Relaxed crystal structures

La6Ni6Zn6H (P-6), no spin, relaxed in r2SCAN:
{"group": "P-6", "cell": {"a": 7.319, "c": 7.75}, "sites": [["La", "3j", 0.4153, 0.0143, 0], ["La", "3k", 0.4182, -0.0062, 0.5], ["Ni", "1a", 0, 0, 0], ["Ni", "1b", 0, 0, 0.5], ["Ni", "2h", "1/3", "2/3", 0.2325], ["Ni", "2i", "2/3", "1/3", 0.2595], ["Zn", "6l", 0.7742, -0.0038, 0.2518], ["H", "1c", "1/3", "2/3", 0]]}

LaNiZn (P-62m), no spin, relaxed in r2SCAN:
{"group": "P-62m", "cell": {"a": 7.245, "c": 3.905}, "sites": [["La", "3f", 0.4189, 0, 0], ["Ni", "1a", 0, 0, 0], ["Ni", "2d", "1/3", "2/3", 0.5], ["Zn", "3g", 0.7771, 0, 0.5]]}

La2Ni2Zn (Immm), relaxed in BEEF-vdW:
{"group": "Immm", "cell": {"a": 4.401, "b": 5.667, "c": 8.542}, "sites": [["La", "4i", 0, 0, 0.2976], ["Ni", "4g", 0, 0.2659, 0], ["Zn", "2b", 0, 0.5, 0.5]]}
